Relaxed structures: AlSb/In0.375Ga0.625Sb on In0.375Ga0.625Sb(001)

Each layer is strained to the substrate's lattice, and an alloy is one quasirandom cell.

A superlattice of the two layers (Al24Ga15In9Sb48), relaxed in r2SCAN:
96
Lattice="8.8615 0 0 0 8.8615 0 0 0 37.001" pbc="T T T"
Al 0 4.471 0.725
Al 0 8.817 0.722
Al 4.431 8.816 0.731
Al 4.431 4.471 0.769
Sb 2.213 8.833 2.246
Sb 6.649 8.832 2.246
Sb 2.205 4.457 2.26
Sb 6.657 4.457 2.26
Al 2.212 2.211 3.742
Al 6.649 2.211 3.742
Al 2.211 6.648 3.794
Al 6.65 6.648 3.794
Sb 0 2.213 5.268
Sb 4.431 2.214 5.263
Sb 0 6.648 5.305
Sb 4.431 6.646 5.298
Al 0 0.007 6.799
Al 4.431 0.007 6.797
Al 0 4.423 6.799
Al 4.431 4.423 6.797
Sb 2.214 0.003 8.311
Sb 6.647 0.003 8.311
Sb 2.215 4.428 8.315
Sb 6.646 4.428 8.315
Al 2.213 2.213 9.827
Al 6.648 2.213 9.827
Al 2.213 6.649 9.829
Al 6.648 6.649 9.829
Sb 0 2.215 11.343
Sb 4.431 2.207 11.331
Sb 4.431 6.656 11.343
Sb 0 6.648 11.354
Al 4.431 4.424 12.83
Al 0 0.008 12.868
Al 4.431 0.008 12.868
Al 0 4.424 12.864
Sb 2.215 0.016 14.388
Sb 6.646 0.016 14.388
Sb 2.234 4.417 14.357
Sb 6.628 4.417 14.357
Al 2.23 2.23 15.918
Al 6.632 2.23 15.918
Al 2.229 6.634 15.858
Al 6.632 6.634 15.858
Sb 0 6.577 17.32
Sb 0 2.297 17.405
Sb 4.431 6.648 17.382
Sb 4.431 2.211 17.469
Ga 0 4.477 18.927
Ga 4.431 4.469 18.923
Ga 4.431 8.818 18.94
In 0 8.83 18.989
Sb 2.219 4.52 20.422
Sb 6.642 4.52 20.422
Sb 2.331 8.767 20.546
Sb 6.53 8.767 20.546
In 2.26 2.252 22.075
In 6.602 2.252 22.075
Ga 2.254 6.602 22.074
Ga 6.608 6.602 22.074
Sb 0 6.638 23.523
Sb 4.431 6.536 23.645
Sb 0 2.208 23.693
Sb 4.431 2.318 23.817
In 0 4.47 25.308
Ga 4.431 4.47 25.325
In 0 8.809 25.311
In 4.431 8.815 25.315
Sb 2.313 4.448 26.913
Sb 6.549 4.448 26.913
Sb 2.216 8.852 27.022
Sb 6.645 8.852 27.022
Ga 2.249 2.253 28.458
Ga 6.612 2.253 28.458
Ga 2.249 6.615 28.453
Ga 6.612 6.615 28.453
Sb 0 2.328 29.918
Sb 0 6.544 29.872
Sb 4.431 2.219 30.029
Sb 4.431 6.644 29.983
Ga 0 4.467 31.497
Ga 4.431 4.462 31.509
In 0 8.84 31.47
Ga 4.431 8.831 31.509
Sb 2.214 4.515 33.001
Sb 6.648 4.515 33.001
Sb 2.297 8.774 33.074
Sb 6.564 8.775 33.074
In 2.233 2.234 34.635
In 6.629 2.234 34.635
Ga 2.233 6.624 34.623
Ga 6.629 6.624 34.623
Sb 0 6.643 36.128
Sb 4.431 6.622 36.164
Sb 0 2.214 36.309
Sb 4.431 2.23 36.348
